Relaxed structures: F-43m CdTe(111)B on P-421m BaTe3(101)

8 cells of CdTe(111)B on 2 of BaTe3(101), with [10-1] along [10-1]; the film is strained by −0.3% and −1.2% in the plane and +0.7% along its normal. The learned potential PET-MAD placed the film on the substrate, for up to three pairs of terminations. DFT then relaxed up to 6 Å on each side of the interface, with the rest of the substrate held and the rest of the film rigid, and the same atoms of each slab alone.

The interface (24 Ba, 48 Cd and 120 Te atoms), relaxed in r2SCAN+rVV10:
192
Lattice="0 9.1174 0 -15.9417 0 0 0 0 60.48" pbc="T T F"
Te -10.32 1.037 7.929
Te -2.35 1.037 7.929
Ba -11.868 7.283 9.109
Ba -3.897 7.283 9.109
Te -15.809 6.874 9.407
Te -7.838 6.874 9.407
Te -13.492 4.04 9.465
Te -5.521 4.04 9.465
Te -9.587 4.738 9.894
Te -1.616 4.738 9.894
Te -11.79 1.899 10.125
Te -3.819 1.899 10.125
Ba -7.992 1.724 10.656
Ba -0.021 1.724 10.656
Te -14.264 7.636 11.607
Te -6.293 7.636 11.607
Te -10.255 8.207 11.986
Te -2.284 8.207 11.986
Ba -11.958 5.025 12.671
Ba -3.987 5.025 12.671
Te -15.928 4.834 13.139
Te -7.957 4.834 13.139
Te -13.557 1.945 13.454
Te -5.586 1.945 13.454
Te -9.572 2.645 13.807
Te -1.601 2.645 13.807
Te -11.956 8.857 14.128
Te -3.985 8.857 14.128
Ba -7.971 8.596 14.598
Ba 0 8.596 14.598
Te -14.341 5.444 15.361
Te -6.37 5.444 15.361
Te -10.356 6.114 15.769
Te -2.385 6.114 15.769
Ba -11.956 2.963 16.533
Ba -3.985 2.963 16.533
Te -7.971 2.702 17.002
Te 0 2.702 17.002
Te -13.557 8.913 17.324
Te -5.586 8.913 17.324
Te -9.572 0.496 17.676
Te -1.601 0.496 17.676
Te -11.956 6.708 17.998
Te -3.985 6.708 17.998
Ba -7.971 6.447 18.467
Ba 0 6.447 18.467
Te -14.341 3.295 19.231
Te -6.37 3.295 19.231
Te -10.356 3.965 19.639
Te -2.385 3.965 19.639
Ba -11.956 0.814 20.402
Ba -3.985 0.814 20.402
Te -7.971 0.553 20.872
Te 0 0.553 20.872
Te -13.557 6.764 21.193
Te -5.586 6.764 21.193
Te -9.572 7.465 21.546
Te -1.601 7.465 21.546
Te -11.956 4.559 21.867
Te -3.985 4.559 21.867
Ba -7.971 4.298 22.337
Ba 0 4.298 22.337
Te -14.341 1.146 23.1
Te -6.37 1.146 23.1
Te -10.356 1.816 23.509
Te -2.385 1.816 23.509
Ba -11.956 7.782 24.272
Ba -3.985 7.782 24.272
Te -7.971 7.521 24.742
Te 0 7.521 24.742
Te -13.557 4.615 25.063
Te -5.586 4.615 25.063
Te -9.607 5.342 25.321
Te -1.639 5.342 25.321
Te -11.971 2.398 25.745
Te -4 2.399 25.745
Ba -7.983 2.199 26.236
Ba -0.011 2.197 26.235
Te -14.315 8.08 26.992
Te -6.344 8.08 26.992
Te -10.363 8.764 27.533
Te -2.393 8.762 27.533
Ba -11.919 5.512 28.133
Ba -3.951 5.511 28.135
Te -15.691 5.565 28.39
Te -7.716 5.568 28.394
Te -13.563 2.525 28.956
Te -5.593 2.525 28.959
Te -9.406 3.328 29.34
Te -1.435 3.328 29.341
Te -11.871 0.462 29.732
Te -3.899 0.463 29.732
Ba -15.773 9.111 30.094
Ba -7.802 9.111 30.096
Te -14.004 6.145 30.987
Te -6.027 6.148 30.997
Cd -15.934 4.233 31.548
Cd -7.964 4.239 31.544
Te -13.023 1.726 33.168
Te -5.053 1.725 33.167
Te -8.975 8.587 33.363
Te -1.004 8.588 33.362
Te -12.932 6.384 33.728
Te -4.963 6.382 33.736
Te -8.963 3.998 34.043
Te -0.99 4.001 34.048
Cd -11.811 3.888 34.462
Cd -3.839 3.884 34.462
Cd -11.57 8.817 34.471
Cd -3.598 8.817 34.471
Cd -15.469 1.571 34.563
Cd -7.499 1.571 34.562
Cd -15.621 6.474 34.656
Cd -7.656 6.47 34.658
Te -11.59 4.005 37.313
Te -3.619 4.005 37.313
Te -11.571 8.585 37.301
Te -3.6 8.585 37.301
Te -15.544 1.717 37.372
Te -7.573 1.717 37.372
Te -15.559 6.311 37.444
Te -7.589 6.311 37.445
Cd -10.232 1.736 38.324
Cd -2.262 1.736 38.324
Cd -14.218 4.015 38.324
Cd -6.247 4.015 38.324
Cd -10.232 6.294 38.324
Cd -2.262 6.294 38.324
Cd -14.218 8.574 38.324
Cd -6.247 8.574 38.324
Te -10.246 1.736 41.143
Te -2.275 1.736 41.143
Te -14.231 4.016 41.143
Te -6.26 4.016 41.143
Te -10.246 6.295 41.143
Te -2.275 6.295 41.143
Te -14.231 8.575 41.143
Te -6.26 8.575 41.143
Cd -12.889 1.736 42.117
Cd -4.919 1.736 42.117
Cd -8.904 4.015 42.117
Cd -0.933 4.015 42.117
Cd -12.889 6.294 42.117
Cd -4.919 6.294 42.117
Cd -8.904 8.574 42.117
Cd -0.933 8.574 42.117
Te -12.903 1.736 44.936
Te -4.932 1.736 44.936
Te -8.917 4.016 44.936
Te -0.946 4.016 44.936
Te -12.903 6.295 44.936
Te -4.932 6.295 44.936
Te -8.917 8.575 44.936
Te -0.946 8.575 44.936
Cd -15.546 1.736 45.911
Cd -7.575 1.736 45.911
Cd -11.561 4.015 45.911
Cd -3.59 4.015 45.911
Cd -15.546 6.294 45.911
Cd -7.575 6.294 45.911
Cd -11.561 8.574 45.911
Cd -3.59 8.574 45.911
Te -15.56 1.736 48.73
Te -7.589 1.736 48.73
Te -11.574 4.016 48.73
Te -3.603 4.016 48.73
Te -15.56 6.295 48.73
Te -7.589 6.295 48.73
Te -11.574 8.575 48.73
Te -3.603 8.575 48.73
Cd -10.228 1.723 49.729
Cd -2.257 1.748 49.728
Cd -14.236 4.015 49.731
Cd -6.25 4.015 49.682
Cd -10.228 6.307 49.728
Cd -2.258 6.282 49.729
Cd -14.221 8.574 49.682
Cd -6.265 8.574 49.731
Te -6.245 4.024 52.522
Te -14.216 8.583 52.522
Te -10.068 1.463 52.554
Cd -4.788 1.559 52.568
Cd -12.763 1.929 52.57
Te -2.092 2.027 52.552
Te -14.517 4.024 52.555
Cd -9.109 4.022 52.572
Te -2.097 6.022 52.554
Cd -12.759 6.118 52.568
Cd -4.793 6.488 52.57
Te -10.063 6.585 52.552
Te -6.546 8.583 52.555
Cd -1.138 8.58 52.572

The strained slab of F-43m CdTe(111)B alone (48 Cd and 48 Te atoms), relaxed in r2SCAN+rVV10:
96
Lattice="0 9.1174 0 -15.9417 0 0 0 0 33.6" pbc="T T F"
Cd -2.362 1.539 6.945
Te -4.982 2.287 6.957
Te -8.958 4.089 7.335
Te -12.796 6.339 7.349
Te -12.827 1.829 7.414
Te -0.963 4.016 7.525
Te -4.985 6.378 7.462
Te -8.885 8.527 7.536
Te -0.68 8.551 7.452
Cd -6.126 8.964 7.489
Cd -11.553 4.092 8.519
Cd -15.298 1.822 8.634
Cd -15.164 6.034 8.647
Cd -11.87 8.645 8.609
Cd -3.53 4.145 8.695
Cd -7.705 6.145 8.686
Cd -8.378 1.875 8.775
Cd -3.017 7.869 8.765
Te -7.56 1.736 11.447
Te -11.552 4.018 11.405
Te -15.557 6.29 11.42
Te -11.553 8.573 11.431
Te -3.582 8.574 11.42
Te -15.552 1.733 11.45
Te -3.603 4.016 11.471
Te -7.561 6.288 11.481
Cd -10.216 1.732 12.407
Cd -2.245 1.732 12.407
Cd -14.201 4.011 12.407
Cd -6.231 4.011 12.407
Cd -10.216 6.29 12.407
Cd -2.245 6.29 12.407
Cd -14.201 8.57 12.407
Cd -6.231 8.57 12.407
Te -10.229 1.732 15.226
Te -2.258 1.732 15.226
Te -14.215 4.012 15.226
Te -6.244 4.012 15.226
Te -10.229 6.291 15.226
Te -2.258 6.291 15.226
Te -14.215 8.57 15.226
Te -6.244 8.57 15.226
Cd -12.873 1.732 16.201
Cd -4.902 1.732 16.201
Cd -8.887 4.011 16.201
Cd -0.917 4.011 16.201
Cd -12.873 6.29 16.201
Cd -4.902 6.29 16.201
Cd -8.887 8.57 16.201
Cd -0.917 8.57 16.201
Te -12.886 1.732 19.019
Te -4.915 1.732 19.019
Te -8.901 4.012 19.019
Te -0.93 4.012 19.019
Te -12.886 6.291 19.019
Te -4.915 6.291 19.019
Te -8.901 8.57 19.019
Te -0.93 8.57 19.019
Cd -15.53 1.732 19.994
Cd -7.559 1.732 19.994
Cd -11.544 4.011 19.994
Cd -3.574 4.011 19.994
Cd -15.53 6.29 19.994
Cd -7.559 6.29 19.994
Cd -11.544 8.57 19.994
Cd -3.574 8.57 19.994
Te -15.543 1.732 22.813
Te -7.572 1.732 22.813
Te -11.558 4.012 22.813
Te -3.587 4.012 22.813
Te -15.543 6.291 22.813
Te -7.572 6.291 22.813
Te -11.558 8.57 22.813
Te -3.587 8.57 22.813
Cd -10.212 1.719 23.813
Cd -2.241 1.744 23.811
Cd -14.22 4.011 23.815
Cd -6.234 4.011 23.765
Cd -10.212 6.302 23.811
Cd -2.241 6.278 23.813
Cd -14.205 8.57 23.765
Cd -6.249 8.57 23.815
Te -10.051 1.459 26.637
Te -2.075 2.022 26.635
Te -14.501 4.02 26.638
Te -6.228 4.02 26.606
Te -2.08 6.018 26.637
Te -10.046 6.581 26.635
Te -14.199 8.579 26.606
Te -6.53 8.579 26.638
Cd -4.771 1.555 26.651
Cd -12.747 1.925 26.653
Cd -9.093 4.018 26.655
Cd -12.742 6.114 26.651
Cd -4.776 6.484 26.653
Cd -1.122 8.576 26.655

The interface (24 Ba, 48 Cd and 120 Te atoms), relaxed in r2SCAN+rVV10:
192
Lattice="0 9.1174 0 -15.9417 0 0 0 0 60.48" pbc="T T F"
Te -10.32 1.037 6.994
Te -2.35 1.037 6.994
Ba -11.868 7.283 8.174
Ba -3.897 7.283 8.174
Te -13.492 4.04 8.53
Te -5.521 4.04 8.53
Te -15.809 6.874 8.471
Te -7.838 6.874 8.471
Te -9.587 4.738 8.958
Te -1.616 4.738 8.958
Te -11.79 1.899 9.189
Te -3.819 1.899 9.189
Ba -7.992 1.724 9.721
Ba -0.021 1.724 9.721
Te -14.264 7.636 10.671
Te -6.293 7.636 10.671
Te -10.255 8.207 11.05
Te -2.284 8.207 11.05
Ba -11.958 5.025 11.735
Ba -3.987 5.025 11.735
Te -15.928 4.834 12.203
Te -7.957 4.834 12.203
Te -13.557 1.945 12.518
Te -5.586 1.945 12.518
Te -9.572 2.645 12.871
Te -1.601 2.645 12.871
Te -11.956 8.857 13.192
Te -3.985 8.857 13.192
Ba -7.971 8.596 13.662
Ba 0 8.596 13.662
Te -14.341 5.444 14.425
Te -6.37 5.444 14.425
Te -10.356 6.114 14.834
Te -2.385 6.114 14.834
Ba -11.956 2.963 15.597
Ba -3.985 2.963 15.597
Te -7.971 2.702 16.067
Te 0 2.702 16.067
Te -13.557 8.913 16.388
Te -5.586 8.913 16.388
Te -9.572 0.496 16.741
Te -1.601 0.496 16.741
Te -11.956 6.708 17.062
Te -3.985 6.708 17.062
Ba -7.971 6.447 17.532
Ba 0 6.447 17.532
Te -14.341 3.295 18.295
Te -6.37 3.295 18.295
Te -10.356 3.965 18.704
Te -2.385 3.965 18.704
Ba -11.956 0.814 19.467
Ba -3.985 0.814 19.467
Te -7.971 0.553 19.936
Te 0 0.553 19.936
Te -13.557 6.764 20.258
Te -5.586 6.764 20.258
Te -9.572 7.465 20.611
Te -1.601 7.465 20.611
Te -11.956 4.559 20.932
Te -3.985 4.559 20.932
Ba -7.971 4.298 21.402
Ba 0 4.298 21.402
Te -14.341 1.146 22.165
Te -6.37 1.146 22.165
Te -10.356 1.816 22.573
Te -2.385 1.816 22.573
Ba -11.956 7.782 23.337
Ba -3.985 7.782 23.337
Te -7.971 7.521 23.806
Te 0 7.521 23.806
Te -13.557 4.615 24.128
Te -5.586 4.615 24.128
Te -9.537 5.318 24.515
Te -1.592 5.322 24.548
Te -11.947 2.417 24.785
Te -4.026 2.394 24.777
Ba -7.982 2.112 25.178
Ba -0.038 2.15 25.205
Te -6.341 8.12 26.029
Te -14.3 8.132 26.148
Te -2.386 8.715 26.314
Te -10.35 8.741 26.467
Ba -11.851 5.512 27.32
Ba -3.966 5.608 27.361
Te -0.066 5.324 27.572
Te -7.858 5.505 27.749
Te -5.589 2.569 27.751
Te -1.645 3.139 28.191
Te -9.409 3.206 28.243
Te -4.041 0.377 28.409
Te -12.183 8.81 28.533
Ba -0.204 0.04 29.003
Ba -7.884 0.172 29.04
Te -13.433 2.485 29.035
Te -14.351 5.118 29.875
Te -6.347 6.318 30.004
Cd -11.234 2.893 30.819
Te -10.588 5.571 31.158
Te -2.67 5.744 31.192
Te -6.433 2.633 31.527
Te -10.146 0.495 31.681
Te -2.243 1.228 31.67
Te -14.327 8.243 31.75
Cd -7.988 4.972 32.038
Cd -0.054 5.962 32.248
Cd -3.883 3.459 32.441
Cd -3.211 7.968 32.735
Cd -11.767 7.524 32.777
Cd -15.935 0.824 33.185
Cd -8.071 1.322 33.259
Te -11.784 3.244 34.948
Te -7.827 5.462 35
Te -15.734 5.523 35.099
Te -3.824 3.36 35.279
Te -3.85 7.805 35.418
Te -11.837 7.724 35.531
Te -7.826 0.945 35.902
Te -15.715 1.032 35.853
Cd -12.876 1.117 36.321
Cd -5.041 1.075 36.313
Cd -9.332 3.378 36.291
Cd -1.222 3.416 36.31
Cd -13.101 5.297 36.298
Cd -5.329 5.51 36.303
Cd -9.149 7.587 36.291
Cd -1.141 7.697 36.314
Te -13.156 0.969 39.131
Te -5.185 0.969 39.131
Te -9.171 3.248 39.131
Te -1.2 3.248 39.131
Te -13.156 5.528 39.131
Te -5.185 5.528 39.131
Te -9.171 7.807 39.131
Te -1.2 7.807 39.131
Cd -10.512 0.968 40.105
Cd -2.542 0.968 40.105
Cd -14.498 3.247 40.105
Cd -6.527 3.247 40.105
Cd -10.512 5.527 40.105
Cd -2.542 5.527 40.105
Cd -14.498 7.806 40.105
Cd -6.527 7.806 40.105
Te -10.499 0.969 42.924
Te -2.528 0.969 42.924
Te -14.485 3.248 42.924
Te -6.514 3.248 42.924
Te -10.499 5.528 42.924
Te -2.528 5.528 42.924
Te -14.485 7.807 42.924
Te -6.514 7.807 42.924
Cd -15.826 0.968 43.899
Cd -7.856 0.968 43.899
Cd -11.841 3.247 43.899
Cd -3.87 3.247 43.899
Cd -15.826 5.527 43.899
Cd -7.856 5.527 43.899
Cd -11.841 7.806 43.899
Cd -3.87 7.806 43.899
Te -15.813 0.969 46.718
Te -7.842 0.969 46.718
Te -11.828 3.248 46.718
Te -3.857 3.248 46.718
Te -15.813 5.528 46.718
Te -7.842 5.528 46.718
Te -11.828 7.807 46.718
Te -3.857 7.807 46.718
Cd -13.169 0.968 47.693
Cd -5.198 0.968 47.693
Cd -9.184 3.247 47.693
Cd -1.213 3.247 47.693
Cd -13.169 5.527 47.693
Cd -5.198 5.527 47.693
Cd -9.184 7.806 47.693
Cd -1.213 7.806 47.693
Te -5.251 0.971 50.46
Te -9.173 3.217 50.458
Te -1.198 3.293 50.458
Te -13.222 5.53 50.46
Te -1.202 7.776 50.458
Te -9.169 7.851 50.458
Cd -2.563 0.977 50.681
Cd -10.534 5.536 50.681
Te -13.176 0.972 51.156
Te -5.205 5.531 51.156
Cd -10.301 0.974 51.83
Cd -6.66 3.059 51.823
Cd -14.626 3.443 51.826
Cd -2.33 5.533 51.83
Cd -14.631 7.618 51.823
Cd -6.655 8.001 51.826
Te -7.876 0.973 53.524
Te -15.846 5.532 53.524

The strained slab of F-43m CdTe(111)B alone (48 Cd and 48 Te atoms), relaxed in r2SCAN+rVV10:
96
Lattice="0 9.1174 0 -15.9417 0 0 0 0 35.84" pbc="T T F"
Te -10.511 0.891 6.83
Te -2.541 1.039 6.831
Te -6.412 3.245 6.839
Te -2.538 5.445 6.831
Te -10.51 5.602 6.831
Te -14.383 7.802 6.838
Cd -0.151 0.458 8.074
Cd -8.123 1.473 8.076
Cd -11.208 3.246 8.075
Cd -3.843 3.243 8.051
Cd -8.121 5.019 8.075
Cd -0.15 6.03 8.077
Cd -11.813 7.805 8.051
Cd -3.237 7.8 8.074
Te -15.791 0.983 10.826
Te -7.819 0.951 10.829
Te -11.83 3.244 10.823
Te -15.79 5.51 10.83
Te -7.821 5.542 10.827
Te -3.859 7.802 10.823
Te -3.844 3.245 10.865
Te -11.815 7.805 10.865
Cd -13.144 0.95 11.803
Cd -5.169 0.979 11.802
Cd -9.166 3.246 11.808
Cd -1.216 3.247 11.802
Cd -13.14 5.539 11.802
Cd -5.172 5.508 11.803
Cd -9.187 7.805 11.802
Cd -1.195 7.806 11.808
Te -13.152 0.965 14.623
Te -5.181 0.965 14.623
Te -9.166 3.244 14.623
Te -1.195 3.244 14.623
Te -13.152 5.524 14.623
Te -5.181 5.524 14.623
Te -9.166 7.803 14.623
Te -1.195 7.803 14.623
Cd -10.508 0.964 15.598
Cd -2.537 0.964 15.598
Cd -14.493 3.244 15.598
Cd -6.522 3.244 15.598
Cd -10.508 5.523 15.598
Cd -2.537 5.523 15.598
Cd -14.493 7.802 15.598
Cd -6.522 7.802 15.598
Te -10.495 0.965 18.417
Te -2.524 0.965 18.417
Te -14.48 3.244 18.417
Te -6.509 3.244 18.417
Te -10.495 5.524 18.417
Te -2.524 5.524 18.417
Te -14.48 7.803 18.417
Te -6.509 7.803 18.417
Cd -15.822 0.964 19.392
Cd -7.851 0.964 19.392
Cd -11.836 3.244 19.392
Cd -3.865 3.244 19.392
Cd -15.822 5.523 19.392
Cd -7.851 5.523 19.392
Cd -11.836 7.802 19.392
Cd -3.865 7.802 19.392
Te -15.809 0.965 22.211
Te -7.838 0.965 22.211
Te -11.823 3.244 22.211
Te -3.852 3.244 22.211
Te -15.809 5.524 22.211
Te -7.838 5.524 22.211
Te -11.823 7.803 22.211
Te -3.852 7.803 22.211
Cd -13.165 0.964 23.186
Cd -5.194 0.964 23.186
Cd -9.179 3.244 23.186
Cd -1.208 3.244 23.186
Cd -13.165 5.523 23.186
Cd -5.194 5.523 23.186
Cd -9.179 7.802 23.186
Cd -1.208 7.802 23.186
Te -5.247 0.967 25.953
Te -9.168 3.213 25.951
Te -1.193 3.289 25.951
Te -13.217 5.526 25.953
Te -9.164 7.847 25.951
Te -1.197 7.772 25.951
Cd -2.558 0.973 26.174
Cd -10.529 5.532 26.174
Te -13.171 0.969 26.649
Te -5.2 5.527 26.649
Cd -10.296 0.97 27.323
Cd -6.655 3.055 27.316
Cd -14.621 3.439 27.319
Cd -2.325 5.529 27.323
Cd -14.626 7.614 27.316
Cd -6.65 7.998 27.319
Te -7.871 0.969 29.017
Te -15.842 5.528 29.017
